Relaxed structures: P42/mnm CrO2(100) on Fm-3m CaS(100)

4 cells of CrO2(100) on 3 of CaS(100), with [001] along [001]; the film is strained by −2.5% and −3.2% in the plane and +3.1% along its normal. The learned potential PET-MAD placed the film on the substrate, for up to three pairs of terminations. DFT then relaxed up to 6 Å on each side of the interface, with the rest of the substrate held and the rest of the film rigid, and the same atoms of each slab alone.

The interface (21 Ca, 24 Cr, 48 O and 21 S atoms), relaxed in r2SCAN+rVV10:
114
Lattice="4.0193 4.0193 0 -8.0386 4.0193 0 0 0 46.08" pbc="T T F"
S -2.006 2.008 6.693
S -6.026 6.027 6.693
S -2.007 6.027 6.693
Ca -4.016 4.017 6.774
Ca 0.003 4.017 6.774
Ca -4.016 8.036 6.774
Ca -2.007 2.009 9.533
Ca -6.027 6.028 9.533
Ca -2.007 6.028 9.533
S 0 -0.001 9.567
S -4.019 4.019 9.567
S 0.001 4.019 9.567
Ca 0 0 12.39
S -2.01 2.01 12.39
S 2.01 2.01 12.39
Ca -4.019 4.019 12.39
Ca 0 4.019 12.39
S -2.01 6.029 12.39
S 0 0 15.232
Ca -2.01 2.01 15.232
Ca 2.01 2.01 15.232
S -4.019 4.019 15.232
S 0 4.019 15.232
Ca -2.01 6.029 15.232
Ca 0 0 18.074
S -2.01 2.01 18.074
S 2.01 2.01 18.074
Ca -4.019 4.019 18.074
Ca 0 4.019 18.074
S -2.01 6.029 18.074
S -0.004 0.025 20.912
Ca -2.011 2.036 20.89
S 0.01 4.033 20.891
Ca -6.006 6.028 20.884
Ca -2.015 6.056 20.935
S -4.011 4.031 20.964
S -1.96 2.002 23.723
S 1.943 2.118 23.682
Ca -0.052 4.117 23.704
S -2.02 6.076 23.74
Ca -8.007 4.029 23.817
Ca -3.984 4.03 23.988
O -5.147 5.253 25.853
O -0.344 4.562 25.963
O -3.539 7.733 26.069
O -2.699 2.928 26.177
Cr -1.091 3.287 27.063
Cr -6.051 4.206 27.065
Cr 0.958 5.322 27.059
Cr -4.004 6.227 27.059
O -1.284 1.506 27.592
O -2.257 6.515 27.696
O 0.694 3.548 27.786
O -4.33 4.544 27.881
O -3.833 2.044 28.447
O -1.82 4.064 28.446
O -6.846 5.069 28.362
O -4.845 7.071 28.38
Cr -0.484 0.707 29.255
Cr 1.517 2.734 29.269
Cr -3.517 3.749 29.314
Cr -1.461 5.714 29.349
O -0.129 2.353 30.07
O -5.148 3.353 30.122
O 1.891 4.376 30.076
O -3.127 5.383 30.117
O -2.625 2.854 30.698
O -7.657 3.868 30.675
O -0.609 4.857 30.71
O -5.644 5.874 30.679
Cr -0.994 3.225 31.557
Cr -6.028 4.249 31.553
Cr 1.024 5.243 31.557
Cr -4.02 6.26 31.555
O -1.386 1.617 32.43
O 0.624 3.627 32.43
O -4.401 4.631 32.43
O -2.391 6.641 32.43
O -3.898 2.119 32.908
O -1.888 4.129 32.908
O -6.913 5.134 32.908
O -4.903 7.144 32.908
Cr -0.474 0.705 33.806
Cr 1.536 2.714 33.806
Cr -3.488 3.719 33.806
Cr -1.479 5.729 33.806
O -0.064 2.305 34.703
O -5.088 3.309 34.703
O 1.946 4.314 34.703
O -3.079 5.319 34.703
O -2.576 2.807 35.181
O -7.6 3.812 35.181
O -0.566 4.817 35.181
O -5.59 5.822 35.181
Cr -0.976 3.217 36.078
Cr -6 4.222 36.078
Cr 1.033 5.226 36.078
Cr -3.991 6.231 36.078
O -1.386 1.617 36.975
O 0.624 3.627 36.975
O -4.401 4.631 36.975
O -2.391 6.641 36.975
O -3.898 2.119 37.453
O -1.888 4.129 37.453
O -6.913 5.134 37.453
O -4.903 7.144 37.453
Cr -0.474 0.705 38.35
Cr 1.536 2.714 38.35
Cr -3.488 3.719 38.35
Cr -1.479 5.729 38.35
O -0.064 2.305 39.248
O -5.088 3.309 39.248
O 1.946 4.314 39.248
O -3.079 5.319 39.248

The strained slab of P42/mnm CrO2(100) alone (24 Cr and 48 O atoms), relaxed in r2SCAN+rVV10:
72
Lattice="4.0193 4.0193 0 -8.0386 4.0193 0 0 0 26.88" pbc="T T F"
O -1.627 3.221 6.888
O -6.648 4.228 6.888
O 0.381 5.229 6.888
O -4.645 6.231 6.888
Cr -2.23 1.814 7.835
Cr -0.225 3.829 7.83
Cr -5.254 4.838 7.824
Cr -3.23 6.833 7.841
O -0.431 2.027 8.502
O -5.454 3.033 8.502
O 1.576 4.035 8.502
O -3.448 5.039 8.502
O -2.995 2.578 9.216
O -0.986 4.589 9.214
O -6.01 5.593 9.214
O -4 7.603 9.216
Cr 0.331 1.262 10.058
Cr 2.341 3.272 10.058
Cr -2.684 4.276 10.059
Cr -0.673 6.287 10.059
O -1.32 0.904 10.855
O 0.691 2.912 10.854
O -4.334 3.918 10.855
O -2.325 5.928 10.854
O -1.817 3.411 11.472
O -6.841 4.416 11.473
O 0.193 5.421 11.472
O -4.832 6.425 11.473
Cr -2.192 1.777 12.323
Cr -0.184 3.788 12.326
Cr -5.207 4.792 12.325
Cr -3.198 6.802 12.324
O -0.572 2.166 13.201
O -5.596 3.171 13.201
O 1.438 4.176 13.201
O -3.586 5.18 13.201
O -3.084 2.668 13.679
O -1.074 4.678 13.679
O -6.098 5.683 13.679
O -4.089 7.692 13.679
Cr 0.34 1.254 14.576
Cr 2.35 3.263 14.576
Cr -2.674 4.268 14.576
Cr -0.664 6.278 14.576
O -1.26 0.844 15.473
O 0.75 2.853 15.473
O -4.274 3.858 15.473
O -2.264 5.868 15.473
O -1.762 3.356 15.952
O -6.786 4.361 15.952
O 0.248 5.366 15.952
O -4.776 6.37 15.952
Cr -2.172 1.756 16.849
Cr -0.162 3.766 16.849
Cr -5.186 4.771 16.849
Cr -3.177 6.78 16.849
O -0.572 2.166 17.746
O -5.596 3.171 17.746
O 1.438 4.176 17.746
O -3.586 5.18 17.746
O -3.084 2.668 18.224
O -1.074 4.678 18.224
O -6.098 5.683 18.224
O -4.089 7.692 18.224
Cr 0.34 1.254 19.121
Cr 2.35 3.263 19.121
Cr -2.674 4.268 19.121
Cr -0.664 6.278 19.121
O -1.26 0.844 20.018
O 0.75 2.853 20.018
O -4.274 3.858 20.018
O -2.264 5.868 20.018
